Relaxed point defects in BiAlO3 (R3c)

Each is one defect in a periodic cell, named by the atoms that it adds and removes. Nearby atoms may have rearranged, and its site needn't be the most stable one. Unless it was free, the lattice is the bulk crystal's, which may come from another functional.

Al in place of one O atom (Al17Bi16O47, charge +4, atomic moments summing to 0.7 μB), loosely relaxed in r2SCAN+rVV10:
80
Lattice="-5.3555 -9.276 0 -10.711 0 0 -5.3555 -3.092 -8.8485" pbc="T T T"
Al -16.095 -6.206 -8.184
Al -18.8 -10.802 -8.112
Al -10.74 -6.193 -8.098
Al -13.393 -10.798 -8.015
O -17.344 -7.258 -7.196
O -9.233 -6.768 -7.184
O -14.707 -2.567 -7.193
O -17.349 -11.521 -7.128
O -11.935 -11.497 -7.141
O -8.355 -9.257 -7.102
O -13.653 -9.204 -7.108
O -11.995 -7.173 -7.113
O -14.668 -6.771 -7.074
O -10.892 -4.579 -7.136
O -9.333 -2.465 -7.057
O -5.626 -4.687 -7.038
Bi -8.016 -4.49 -6.784
Bi -13.205 -4.402 -6.846
Bi -15.959 -9.262 -6.727
Bi -10.662 -9.272 -6.704
Al -8.103 -7.733 -6.006
Al -13.308 -7.752 -5.902
Al -5.362 -3.023 -5.907
Al -10.691 -3.042 -5.838
Bi -15.523 -5.997 -5.18
O -14.883 -8.375 -4.954
O -9.595 -8.274 -4.954
O -14.765 -3.996 -4.955
O -15.999 -10.713 -4.903
O -10.445 -10.742 -4.943
O -12.157 -8.728 -4.851
O -13.335 -6.153 -4.899
O -7.894 -6.119 -4.943
O -9.436 -4.041 -4.884
O -12.201 -3.707 -4.923
O -6.833 -3.619 -4.946
O -6.859 -8.478 -4.768
Bi -18.696 -10.828 -4.474
Bi -13.381 -10.683 -4.474
Bi -10.582 -6.142 -4.465
Al -6.804 -6.934 -3.789
Al -7.948 -4.443 -3.812
Al -10.749 -9.279 -3.702
Al -16.083 -9.288 -3.647
Al -13.365 -4.624 -3.647
O -2.941 -3.011 -2.751
O -9.272 -9.887 -2.696
O -14.586 -9.85 -2.697
O -5.605 -7.687 -2.7
O -14.668 -5.59 -2.655
O -6.81 -5.436 -2.749
O -11.896 -5.268 -2.689
O -8.304 -3.087 -2.653
O -12.012 -0.966 -2.659
O -6.619 -1.04 -2.718
O -10.811 -7.664 -2.623
Bi -13.546 -7.63 -2.311
Bi -10.686 -3.053 -2.291
Bi -5.343 -3.074 -2.281
Bi -8.484 -7.926 -2.047
Al -5.434 -6.206 -1.488
Al -2.694 -1.593 -1.461
Al -8.057 -1.544 -1.451
Al -10.949 -6.186 -1.344
O -10.437 -4.592 -0.594
O -4.215 -2.231 -0.559
O -13.163 -9.262 -0.463
O -14.898 -7.252 -0.526
O -12.361 -6.768 -0.459
O -6.935 -6.815 -0.453
O -5.315 -4.633 -0.515
O -12.185 -2.572 -0.476
O -6.799 -2.505 -0.455
O -9.6 -2.105 -0.512
O -7.977 -9.275 -0.428
O -9.59 -7.104 -0.407
Bi -16.072 -9.231 -0.118
Bi -7.88 -4.672 -0.112
Bi -2.742 -4.559 -0.1
Bi -5.479 -0.051 -0.045

Bi in place of one O atom (Al16Bi17O47, charge +1), loosely relaxed in r2SCAN+rVV10:
80
Lattice="-5.3555 -9.276 0 -10.711 0 0 -5.3555 -3.092 -8.8485" pbc="T T T"
Al -18.765 -10.909 -8.222
Al -10.693 -6.244 -8.168
Al -16.085 -6.219 -8.07
Al -13.427 -10.86 -8.036
O -8.438 -9.384 -7.401
O -9.177 -6.844 -7.289
O -13.563 -9.225 -7.17
O -17.352 -7.369 -7.233
O -11.919 -7.221 -7.193
O -14.696 -2.651 -7.244
O -17.316 -11.462 -7.147
O -11.953 -11.479 -7.098
O -14.558 -6.765 -7.1
O -10.877 -4.618 -7.137
O -14.744 -11.672 -7.01
O -5.68 -4.675 -7.007
Bi -16.005 -9.36 -6.78
Bi -10.808 -9.383 -6.832
Bi -13.258 -4.548 -6.792
Bi -8.004 -4.706 -6.722
Al -8.176 -8.068 -6.345
Al -13.269 -7.742 -6.009
Al -5.402 -3.13 -5.87
Al -10.68 -3.044 -5.811
O -17.624 -8.751 -5.073
O -9.552 -8.428 -5.142
O -10.474 -10.798 -4.991
O -12.126 -8.766 -4.958
O -14.829 -8.422 -5.018
O -12.965 -6.158 -4.959
O -12.172 -3.697 -4.961
O -14.692 -3.961 -4.925
O -15.965 -10.732 -4.832
Bi -15.413 -6.197 -4.769
O -9.485 -4.008 -4.771
O -6.918 -3.615 -4.8
Bi -13.424 -10.675 -4.498
Bi -7.378 -6.54 -4.468
Bi -10.601 -6.155 -4.521
Bi -13.43 -1.578 -4.513
Al -10.714 -9.292 -3.773
Al -13.248 -4.574 -3.683
Al -16.104 -9.238 -3.644
Al -8.159 -4.264 -3.466
O -9.277 -9.964 -2.761
O -10.741 -7.665 -2.787
O -16.147 -7.595 -2.839
O -6.623 -0.987 -2.769
O -14.593 -9.764 -2.672
O -14.502 -5.557 -2.673
O -11.793 -5.189 -2.741
O -13.464 -3.022 -2.698
O -17.388 -10.103 -2.609
O -6.647 -5.019 -2.589
O -8.402 -2.83 -2.577
O -9.236 -5.478 -2.544
Bi -13.444 -7.723 -2.34
Bi -5.378 -3.053 -2.346
Bi -10.777 -3.012 -2.226
Bi -8.306 -7.888 -2.13
Al -5.412 -6.219 -1.577
Al -10.718 -6.11 -1.469
Al -2.707 -1.561 -1.439
Al -8.044 -1.492 -1.42
O -14.845 -7.334 -0.64
O -12.241 -6.761 -0.601
O -4.202 -2.224 -0.564
O -13.064 -9.244 -0.514
O -6.887 -6.845 -0.531
O -5.098 -4.684 -0.545
O -10.467 -4.516 -0.492
O -6.766 -2.569 -0.528
O -9.55 -7.104 -0.37
O -12.164 -2.506 -0.425
O -9.576 -2.019 -0.409
O -8.022 -9.317 -0.332
Bi -13.443 -4.628 -0.337
Bi -8.008 -4.715 -0.194
Bi -16.107 -9.305 -0.1
Bi -5.324 -0.034 -0.002

Bi in place of one O atom (Al16Bi17O47, charge +3), relaxed in r2SCAN+rVV10:
80
Lattice="-5.3555 -9.276 0 -10.711 0 0 -5.3555 -3.092 -8.8485" pbc="T T T"
Al -18.76 -10.867 -8.207
Al -16.075 -6.218 -8.127
Al -10.679 -6.225 -8.148
Al -13.376 -10.804 -7.966
O -8.419 -9.376 -7.297
O -14.643 -2.649 -7.261
O -17.247 -11.451 -7.153
O -17.31 -7.369 -7.226
O -11.983 -7.076 -7.159
O -9.166 -6.839 -7.229
O -10.836 -4.585 -7.192
O -11.849 -11.367 -7.115
O -13.513 -9.167 -7.148
O -14.626 -6.707 -7.051
O -5.681 -4.633 -7.073
Bi -13.269 -4.543 -6.852
O -9.23 -2.462 -6.92
Bi -15.98 -9.302 -6.814
Bi -10.759 -9.297 -6.807
Bi -8.004 -4.521 -6.828
Al -8.082 -8 -6.286
Al -13.294 -7.717 -5.985
Al -5.37 -3.06 -5.922
Al -10.654 -3.067 -5.828
O -17.528 -8.796 -5.05
O -10.407 -10.718 -5.036
O -14.83 -8.386 -5.011
O -9.416 -8.274 -4.99
O -14.728 -3.988 -4.979
O -12.145 -3.804 -4.99
O -12.064 -8.655 -4.939
O -13.249 -6.159 -4.908
Bi -15.493 -6.104 -4.921
O -9.452 -4.148 -4.88
O -6.912 -3.577 -4.909
O -15.904 -10.807 -4.784
Bi -13.446 -10.6 -4.535
Bi -10.722 -6.09 -4.496
Bi -13.384 -1.581 -4.512
Bi -7.454 -6.821 -3.986
Al -10.713 -9.271 -3.767
Al -16.102 -9.261 -3.678
Al -13.32 -4.596 -3.687
Al -8.098 -4.243 -3.608
O -5.587 -7.551 -2.952
O -9.322 -10.121 -2.781
O -9.28 -5.539 -2.781
O -6.623 -0.982 -2.79
O -14.589 -9.688 -2.668
O -10.766 -7.706 -2.68
O -14.629 -5.565 -2.739
O -11.877 -5.276 -2.725
O -6.691 -5.084 -2.669
O -13.46 -3.063 -2.732
O -8.406 -2.824 -2.677
O -17.393 -10.123 -2.582
Bi -13.414 -7.65 -2.36
Bi -5.363 -2.983 -2.357
Bi -10.734 -3.057 -2.264
Bi -8.521 -8.15 -1.884
Al -5.423 -6.204 -1.599
Al -8.058 -1.473 -1.479
Al -10.732 -6.137 -1.433
Al -2.651 -1.683 -1.422
O -14.856 -7.286 -0.673
O -6.929 -6.888 -0.558
O -10.372 -4.541 -0.551
O -6.753 -2.502 -0.568
O -4.162 -2.322 -0.579
O -13.054 -9.229 -0.512
O -12.256 -6.742 -0.543
O -5.234 -4.702 -0.495
O -12.141 -2.65 -0.462
O -9.58 -2.027 -0.477
Bi -13.49 -4.627 -0.294
O -9.594 -7.069 -0.221
Bi -7.869 -4.716 -0.206
Bi -16.09 -9.28 -0.137
O -2.531 -0.254 -0.104
Bi -5.454 -0.039 -0.027

Bi in place of one O atom (Al16Bi17O47, charge +5), loosely relaxed in r2SCAN+rVV10:
80
Lattice="-5.3555 -9.276 0 -10.711 0 0 -5.3555 -3.092 -8.8485" pbc="T T T"
Al -18.809 -10.892 -8.129
Al -13.388 -10.741 -8.123
Al -10.777 -6.257 -8.121
Al -16.052 -6.206 -8.133
Bi -8.571 -4.358 -7.614
O -8.366 -9.39 -7.204
O -13.58 -9.195 -7.166
O -10.721 -4.609 -7.182
O -14.693 -2.71 -7.227
O -14.691 -11.672 -7.101
O -17.309 -11.514 -7.148
O -11.918 -11.444 -7.127
O -17.309 -7.285 -7.136
O -9.141 -6.842 -7.139
O -14.554 -6.75 -7.127
O -11.955 -7.141 -7.048
O -5.681 -4.731 -6.94
Bi -10.841 -9.331 -6.764
Bi -13.403 -4.585 -6.773
Bi -16.081 -9.363 -6.708
Al -8.167 -8.105 -6.061
Al -13.333 -7.772 -5.949
Al -10.692 -3.116 -5.873
Al -5.351 -3.082 -5.896
Bi -7.11 -5.598 -5.632
O -10.383 -10.765 -4.988
O -17.545 -8.708 -4.952
O -14.872 -8.414 -4.98
O -14.687 -4.061 -4.958
O -12.092 -3.896 -4.974
O -15.911 -10.813 -4.879
O -12.147 -8.809 -4.927
O -9.538 -8.267 -4.917
O -9.342 -4.199 -4.869
O -13.284 -6.271 -4.791
O -6.74 -3.618 -4.689
Bi -18.793 -10.853 -4.542
Bi -13.414 -10.739 -4.495
Bi -10.713 -6.086 -4.549
Bi -15.428 -6.345 -4.41
Al -16.1 -9.287 -3.667
Al -10.694 -9.284 -3.713
Al -13.274 -4.577 -3.661
Al -8.138 -4.424 -3.402
O -9.185 -9.891 -2.78
O -16.223 -7.622 -2.779
O -9.244 -5.751 -2.805
O -13.484 -3.011 -2.763
O -14.557 -9.812 -2.716
O -11.841 -5.244 -2.698
O -6.593 -1.078 -2.743
O -17.3 -10.168 -2.605
O -10.95 -7.762 -2.65
O -14.594 -5.524 -2.617
O -6.643 -5.177 -2.621
O -8.405 -2.956 -2.553
Bi -13.327 -7.762 -2.301
Bi -8.07 -7.718 -2.337
Bi -5.468 -3.138 -2.349
Bi -10.798 -2.984 -2.254
Al -2.684 -1.55 -1.601
Al -5.401 -6.186 -1.458
Al -10.701 -6.143 -1.498
Al -8.073 -1.544 -1.433
O -13.142 -9.243 -0.539
O -14.826 -7.262 -0.538
O -9.426 -7.138 -0.534
O -12.135 -6.885 -0.48
O -6.838 -6.911 -0.538
O -10.414 -4.557 -0.535
O -6.776 -2.577 -0.501
O -4.095 -2.244 -0.519
O -7.939 -9.302 -0.435
O -5.123 -4.656 -0.43
O -12.193 -2.565 -0.448
O -9.603 -2.029 -0.419
Bi -10.916 -8.967 -0.284
Bi -5.376 -9.17 -0.183
Bi -2.769 -4.597 -0.165
Bi -8.077 -4.597 -0.074

Bi in place of one O atom (Al16Bi17O47, charge -1), loosely relaxed in r2SCAN+rVV10:
80
Lattice="-5.3555 -9.276 0 -10.711 0 0 -5.3555 -3.092 -8.8485" pbc="T T T"
Al -18.761 -10.911 -8.222
Al -10.692 -6.251 -8.182
Al -13.426 -10.824 -8.087
Al -16.066 -6.224 -8.113
O -8.444 -9.379 -7.394
O -9.096 -6.806 -7.355
O -17.283 -7.488 -7.322
O -14.669 -2.679 -7.259
O -17.281 -11.438 -7.157
O -13.542 -9.205 -7.158
Bi -8.055 -4.68 -7.189
O -11.972 -11.483 -7.116
O -10.785 -4.611 -7.115
O -11.858 -7.134 -7.032
O -14.616 -6.707 -7.005
O -5.72 -4.659 -7.005
O -9.332 -2.441 -6.984
Bi -10.825 -9.296 -6.905
Bi -16.007 -9.403 -6.793
Bi -13.392 -4.639 -6.802
Al -8.056 -8.119 -6.244
Al -13.329 -7.732 -5.996
Al -5.458 -3.108 -5.872
Al -10.675 -3.108 -5.802
O -9.628 -8.445 -5.215
O -17.566 -9.017 -5.112
O -10.428 -10.79 -5.024
O -14.896 -8.418 -4.978
O -14.762 -4.028 -4.952
O -12.217 -3.747 -4.992
O -12.164 -8.757 -4.933
O -13.168 -6.189 -4.878
O -15.896 -10.83 -4.774
Bi -7.703 -6.219 -4.808
Bi -15.623 -6.256 -4.698
Bi -10.66 -6.217 -4.688
O -6.827 -3.346 -4.576
Bi -13.449 -1.638 -4.605
Bi -13.412 -10.692 -4.548
O -9.651 -3.94 -4.48
Al -10.686 -9.274 -3.822
Al -16.139 -9.273 -3.685
Al -13.3 -4.641 -3.704
Al -8.03 -4.284 -3.416
O -9.231 -9.936 -2.834
O -10.708 -7.628 -2.842
O -5.647 -7.577 -2.84
O -11.756 -5.2 -2.771
O -6.605 -0.968 -2.763
O -13.443 -3.061 -2.721
O -17.364 -10.127 -2.608
O -14.617 -9.722 -2.615
O -14.549 -5.594 -2.64
Bi -10.74 -3.126 -2.497
O -8.429 -2.859 -2.484
Bi -13.382 -7.745 -2.358
Bi -5.385 -2.947 -2.433
Bi -8.103 -7.777 -2.32
O -9.081 -5.495 -2.298
O -6.573 -4.869 -2.329
Al -5.369 -6.168 -1.53
Al -10.673 -6.137 -1.479
Al -2.678 -1.536 -1.526
Al -8.059 -1.486 -1.388
O -14.839 -7.374 -0.67
O -12.215 -6.777 -0.615
O -4.169 -2.206 -0.595
O -13.023 -9.223 -0.53
O -6.905 -6.805 -0.543
O -10.449 -4.478 -0.536
O -6.719 -2.534 -0.516
O -8.013 -9.261 -0.429
Bi -8.026 -4.728 -0.374
O -9.567 -7.149 -0.342
O -5.045 -4.782 -0.338
Bi -13.413 -4.625 -0.312
O -12.217 -2.466 -0.34
O -9.504 -1.968 -0.278
Bi -10.733 -0.065 -0.141
Bi -10.649 -9.27 -0.036

Bi in place of one O atom (Al16Bi17O47, charge +2, atomic moments summing to 0.9 μB), loosely relaxed in r2SCAN+rVV10:
80
Lattice="-5.3555 -9.276 0 -10.711 0 0 -5.3555 -3.092 -8.8485" pbc="T T T"
Bi -10.701 -3.123 -8.847
Al -18.753 -10.896 -8.224
Al -10.693 -6.236 -8.164
Al -16.084 -6.217 -8.098
Al -13.403 -10.851 -7.999
O -8.425 -9.395 -7.362
O -9.181 -6.864 -7.272
O -14.67 -2.654 -7.255
O -13.543 -9.205 -7.159
O -17.336 -7.365 -7.23
O -11.947 -7.173 -7.189
O -10.87 -4.61 -7.156
O -17.283 -11.456 -7.148
O -11.897 -11.43 -7.109
O -14.584 -6.751 -7.091
O -14.695 -11.696 -6.981
O -5.687 -4.67 -7.014
Bi -15.983 -9.334 -6.784
Bi -10.773 -9.349 -6.815
Bi -13.261 -4.53 -6.826
Bi -7.983 -4.677 -6.693
Al -8.123 -8.054 -6.334
Al -13.274 -7.735 -6
Al -5.387 -3.093 -5.894
Al -10.673 -3.042 -5.815
O -17.562 -8.78 -5.076
O -9.467 -8.378 -5.076
O -10.44 -10.765 -5.001
O -12.083 -8.709 -4.952
O -14.815 -8.386 -5.005
O -12.172 -3.725 -4.972
O -13.106 -6.159 -4.938
Bi -15.425 -6.149 -4.853
O -14.719 -3.978 -4.946
O -6.929 -3.567 -4.851
O -15.929 -10.75 -4.811
O -9.482 -4.054 -4.815
Bi -18.768 -10.843 -4.501
Bi -13.425 -10.629 -4.512
Bi -10.675 -6.12 -4.487
Bi -7.432 -6.663 -4.254
Al -10.706 -9.279 -3.762
Al -13.289 -4.574 -3.693
Al -16.103 -9.244 -3.649
Al -8.147 -4.235 -3.527
O -16.237 -7.599 -2.861
O -6.62 -0.979 -2.777
O -9.295 -10.018 -2.741
O -14.589 -9.724 -2.66
O -10.744 -7.674 -2.749
O -14.574 -5.585 -2.745
O -9.277 -5.49 -2.659
O -11.845 -5.223 -2.735
O -6.675 -5.069 -2.68
O -13.486 -3.047 -2.7
O -17.394 -10.127 -2.605
O -8.407 -2.814 -2.617
Bi -13.426 -7.702 -2.352
Bi -5.376 -3.019 -2.347
Bi -10.753 -3.028 -2.239
Bi -8.353 -7.993 -2.024
Al -5.421 -6.227 -1.601
Al -10.724 -6.125 -1.456
Al -2.691 -1.61 -1.419
Al -8.049 -1.479 -1.442
O -14.843 -7.319 -0.658
O -12.243 -6.759 -0.577
O -5.158 -4.691 -0.561
O -4.189 -2.271 -0.562
O -13.043 -9.246 -0.502
O -6.898 -6.849 -0.532
O -10.431 -4.529 -0.52
O -6.768 -2.546 -0.546
O -12.159 -2.573 -0.442
O -9.582 -2.019 -0.434
O -9.557 -7.102 -0.325
Bi -13.47 -4.633 -0.321
O -2.623 -0.109 -0.256
Bi -7.96 -4.707 -0.182
Bi -16.093 -9.28 -0.122

Bi in place of one O atom (Al16Bi17O47, charge +4, atomic moments summing to 0.9 μB), loosely relaxed in r2SCAN+rVV10:
80
Lattice="-5.3555 -9.276 0 -10.711 0 0 -5.3555 -3.092 -8.8485" pbc="T T T"
Al -18.815 -10.894 -8.134
Al -13.39 -10.731 -8.132
Al -10.776 -6.253 -8.119
Al -16.061 -6.206 -8.102
Bi -8.578 -4.335 -7.658
O -8.382 -9.386 -7.222
O -13.563 -9.195 -7.154
O -9.147 -6.842 -7.165
O -10.743 -4.616 -7.173
O -14.697 -2.706 -7.226
O -14.706 -11.625 -7.094
O -17.315 -11.51 -7.146
O -11.936 -11.479 -7.143
O -17.317 -7.305 -7.114
O -11.954 -7.147 -7.05
O -14.55 -6.765 -7.12
O -5.645 -4.748 -6.905
Bi -10.829 -9.314 -6.761
Bi -13.395 -4.592 -6.76
Bi -16.057 -9.384 -6.714
Al -8.13 -8.116 -6.07
Al -13.333 -7.766 -5.932
Al -10.683 -3.122 -5.876
Al -5.364 -3.102 -5.895
Bi -7.222 -5.581 -5.643
O -10.405 -10.769 -5.001
O -17.545 -8.783 -4.956
O -14.872 -8.422 -4.971
O -9.537 -8.286 -4.959
O -12.082 -3.901 -4.969
O -15.888 -10.831 -4.871
O -12.147 -8.804 -4.915
O -14.672 -4.033 -4.943
O -13.264 -6.257 -4.8
O -9.36 -4.169 -4.836
O -6.744 -3.614 -4.668
Bi -13.446 -1.606 -4.57
Bi -13.409 -10.754 -4.492
Bi -10.719 -6.063 -4.541
Bi -15.494 -6.33 -4.422
Al -16.097 -9.301 -3.674
Al -10.686 -9.279 -3.721
Al -13.281 -4.594 -3.662
Al -8.118 -4.425 -3.381
O -9.172 -9.907 -2.822
O -5.544 -7.637 -2.77
O -9.254 -5.713 -2.769
O -13.45 -3.024 -2.764
O -14.549 -9.804 -2.709
O -11.848 -5.262 -2.697
O -6.58 -1.073 -2.734
O -10.934 -7.766 -2.648
O -14.589 -5.537 -2.603
O -6.637 -5.159 -2.566
O -8.4 -2.944 -2.553
O -11.926 -0.924 -2.616
Bi -13.332 -7.748 -2.316
Bi -8.036 -7.708 -2.344
Bi -5.451 -3.123 -2.348
Bi -10.797 -2.992 -2.245
Al -2.683 -1.543 -1.627
Al -5.394 -6.177 -1.453
Al -10.694 -6.134 -1.494
Al -8.07 -1.542 -1.426
O -14.827 -7.281 -0.554
O -4.11 -2.279 -0.589
O -13.133 -9.245 -0.534
O -7.923 -9.239 -0.536
O -9.433 -7.111 -0.515
O -12.129 -6.905 -0.488
O -6.836 -6.878 -0.523
O -10.435 -4.554 -0.513
O -6.779 -2.586 -0.497
O -5.115 -4.669 -0.407
O -12.197 -2.534 -0.427
O -9.602 -2.033 -0.411
Bi -10.901 -8.948 -0.285
Bi -5.383 -9.181 -0.182
Bi -2.779 -4.574 -0.175
Bi -8.078 -4.601 -0.071

Bi in place of one Al atom (Al15Bi17O48, charge +2), loosely relaxed in r2SCAN+rVV10:
80
Lattice="-5.3555 -9.276 0 -10.711 0 0 -5.3555 -3.092 -8.8485" pbc="T T T"
Al -10.712 -6.186 -8.172
Al -18.705 -10.816 -8.142
Al -13.412 -10.796 -8.142
Al -16.078 -6.221 -8.146
O -11.817 -11.224 -7.287
O -5.785 -4.615 -7.301
O -14.515 -2.703 -7.283
O -17.191 -11.406 -7.18
O -13.653 -9.182 -7.188
O -17.342 -7.232 -7.179
O -10.872 -4.598 -7.16
O -8.272 -9.268 -7.117
O -11.993 -7.113 -7.146
O -9.264 -6.838 -7.149
O -14.602 -6.746 -7.117
O -9.243 -2.533 -7.105
Bi -10.662 -9.055 -6.766
Bi -13.225 -4.798 -6.766
Bi -8.252 -4.707 -6.765
Bi -16.068 -9.277 -6.737
Bi -5.356 -3.093 -5.958
Al -13.402 -7.746 -5.898
Al -8.013 -7.738 -5.896
Al -10.716 -3.076 -5.897
O -12.105 -8.734 -4.961
O -7.802 -6.127 -4.96
O -12.23 -3.706 -4.971
O -15.877 -10.786 -4.902
O -10.314 -10.658 -4.92
O -17.458 -8.69 -4.908
O -14.865 -8.372 -4.92
O -9.528 -8.27 -4.915
O -13.104 -6.182 -4.908
O -14.773 -4.295 -4.928
O -9.51 -4.126 -4.91
O -7.055 -3.618 -4.941
Bi -18.621 -10.796 -4.477
Bi -13.464 -10.72 -4.479
Bi -16.108 -6.3 -4.479
Bi -10.71 -6.184 -4.482
Al -16.063 -9.276 -3.685
Al -10.695 -9.241 -3.667
Al -13.362 -4.669 -3.668
Al -8.072 -4.647 -3.668
O -6.524 -5.21 -2.772
O -2.932 -3.039 -2.78
O -6.596 -1.022 -2.768
O -14.577 -9.838 -2.69
O -9.188 -9.847 -2.707
O -10.956 -7.679 -2.699
O -5.602 -7.7 -2.695
O -14.638 -5.663 -2.703
O -9.282 -5.653 -2.692
O -11.882 -5.222 -2.697
O -8.299 -3.03 -2.718
O -11.934 -1.001 -2.681
Bi -13.378 -7.7 -2.307
Bi -8.068 -7.741 -2.307
Bi -10.696 -3.121 -2.31
Bi -5.359 -3.095 -2.272
Al -10.71 -6.187 -1.471
Al -5.366 -6.176 -1.482
Al -2.681 -1.565 -1.481
Al -8.019 -1.543 -1.484
O -13.071 -9.212 -0.559
O -6.918 -6.732 -0.569
O -12.149 -2.634 -0.56
O -7.759 -9.245 -0.502
O -14.825 -7.215 -0.508
O -9.481 -7.217 -0.499
O -12.221 -6.742 -0.508
O -10.433 -4.611 -0.501
O -5.16 -4.606 -0.508
O -6.763 -2.52 -0.514
O -4.16 -2.177 -0.523
O -9.557 -2.108 -0.522
Bi -16.065 -9.27 -0.321
Bi -10.709 -9.252 -0.114
Bi -13.366 -4.647 -0.111
Bi -8.052 -4.647 -0.114

Bi in place of one Al atom (Al15Bi17O48, charge +1, atomic moments summing to 0.9 μB), loosely relaxed in r2SCAN+rVV10:
80
Lattice="-5.3555 -9.276 0 -10.711 0 0 -5.3555 -3.092 -8.8485" pbc="T T T"
Al -10.712 -6.187 -8.163
Al -18.699 -10.823 -8.144
Al -13.409 -10.788 -8.144
Al -16.086 -6.222 -8.149
O -11.819 -11.197 -7.314
O -5.81 -4.632 -7.327
O -14.492 -2.713 -7.31
O -17.178 -11.404 -7.188
O -13.663 -9.173 -7.196
O -17.346 -7.245 -7.187
O -12.002 -7.112 -7.159
O -9.261 -6.843 -7.161
O -10.87 -4.593 -7.174
O -8.266 -9.278 -7.1
O -14.614 -6.747 -7.1
O -9.237 -2.524 -7.089
Bi -10.654 -9.091 -6.756
Bi -13.259 -4.782 -6.757
Bi -8.225 -4.685 -6.758
Bi -16.069 -9.277 -6.739
Al -13.391 -7.748 -5.903
Al -8.015 -7.729 -5.9
Al -10.721 -3.084 -5.902
Bi -5.359 -3.097 -5.858
O -12.104 -8.741 -4.973
O -7.793 -6.123 -4.973
O -12.234 -3.703 -4.984
O -15.881 -10.788 -4.901
O -10.244 -10.521 -4.929
O -17.453 -8.683 -4.906
O -14.862 -8.376 -4.92
O -9.513 -8.203 -4.892
O -13.054 -6.226 -4.885
O -14.687 -4.418 -4.93
O -9.574 -4.151 -4.89
O -7.207 -3.622 -4.939
Bi -18.613 -10.793 -4.489
Bi -13.472 -10.721 -4.492
Bi -16.107 -6.304 -4.491
Bi -10.713 -6.187 -4.511
Al -16.062 -9.276 -3.674
Al -10.685 -9.225 -3.664
Al -13.352 -4.686 -3.665
Al -8.093 -4.648 -3.666
O -6.518 -5.201 -2.789
O -2.942 -3.036 -2.798
O -6.592 -1.036 -2.788
O -14.575 -9.844 -2.693
O -9.185 -9.835 -2.687
O -10.975 -7.679 -2.691
O -5.594 -7.694 -2.698
O -14.626 -5.671 -2.682
O -9.275 -5.67 -2.686
O -11.872 -5.208 -2.69
O -8.318 -3.034 -2.701
O -11.941 -0.995 -2.684
Bi -13.382 -7.704 -2.309
Bi -8.063 -7.741 -2.311
Bi -10.698 -3.113 -2.314
Bi -5.359 -3.098 -2.272
Al -10.709 -6.187 -1.475
Al -5.362 -6.179 -1.486
Al -2.68 -1.56 -1.486
Al -8.024 -1.544 -1.49
O -13.047 -9.211 -0.581
O -6.929 -6.711 -0.59
O -12.161 -2.654 -0.581
O -7.773 -9.249 -0.491
O -14.821 -7.201 -0.497
O -9.485 -7.221 -0.498
O -12.222 -6.735 -0.506
O -10.427 -4.614 -0.5
O -5.17 -4.598 -0.522
O -6.753 -2.515 -0.529
O -4.161 -2.189 -0.537
O -9.548 -2.117 -0.512
Bi -16.066 -9.269 -0.217
Bi -10.7 -9.261 -0.118
Bi -13.382 -4.652 -0.114
Bi -8.046 -4.633 -0.115
